Relaxed structures from a DFT study of a free-standing (111) film of 5 cation layers cut from non-polar orthorhombic (Pbcn) ZrO2; indexed on a 5.0 × 5.6 × 5.2 Å cell, with 2 × (O replaced by 2 F) on each face per 48 Å² cell

They can include metastable forms, forms that only their symmetry keeps from distorting, and reference structures, such as a clean host or a free molecule. Many lattices were held, and may come from another functional. Learned potentials proposed many of the starting structures, and made any amorphous part.

A film (8 F, 36 O and 20 Zr atoms), relaxed in r2SCAN+rVV10:
64
Lattice="7.2216 0 0 -3.5017 6.6749 0 0 0 30.6" pbc="T T F"
F 0.945 3.058 7.019
F 3.956 2.71 7.48
F 6.436 1.209 8.015
F 2.013 0.939 8.315
O 0.906 5.49 8.588
Zr 0.698 2.638 8.849
O 4.202 5.264 8.983
Zr -0.962 5.822 9.147
Zr 4.252 3.113 9.318
O -0.969 3.707 9.311
Zr 2.522 6.381 9.366
O 2.282 3.333 9.919
O 4.484 1.184 10.063
O 0.23 1.127 10.347
O -0.843 5.994 11.085
O 2.157 5.853 11.335
O 4.395 3.647 11.508
Zr 4.164 0.671 12.053
O 0.424 3.362 12.096
Zr 2.414 3.955 12.08
Zr 0.51 1.173 12.341
O 2.5 1.787 12.409
Zr -1.236 4.47 12.491
O 5.767 1.505 12.98
O -2.714 5.971 13.151
O 0.239 5.838 13.438
O 2.675 4.073 14.089
O -1.615 3.945 14.436
O 0.641 1.736 14.548
O 3.903 1.446 15.111
Zr 5.909 2.04 15.144
Zr 4.103 5.427 15.121
Zr 2.254 2.574 15.478
Zr 0.449 5.963 15.455
O 2.454 6.557 15.488
O -1.506 6.267 16.049
O 0.749 4.057 16.162
O 3.681 3.929 16.51
O -1.105 2.165 17.16
O 1.847 2.031 17.447
O 0.589 6.497 17.619
Zr 0.371 3.534 18.106
O 3.856 6.216 18.189
Zr 2.126 0.155 18.257
Zr 5.694 0.658 18.545
Zr 3.942 4.048 18.519
O -1.29 4.641 18.503
O 1.96 4.357 19.09
O 4.197 2.15 19.263
O -0.024 2.011 19.513
O 2.404 0.201 20.251
O 5.373 0.146 20.536
O 4.072 4.671 20.68
Zr 3.831 1.624 21.232
O 0.101 4.298 21.288
Zr 2.1 4.893 21.28
Zr 0.094 2.183 21.452
O 2.152 2.74 21.615
Zr -1.567 5.365 21.75
O 5.447 2.516 22.01
F 0.621 0.391 22.283
F 3.42 0.121 22.583
F 2.4 5.294 23.118
F -1.811 4.947 23.581
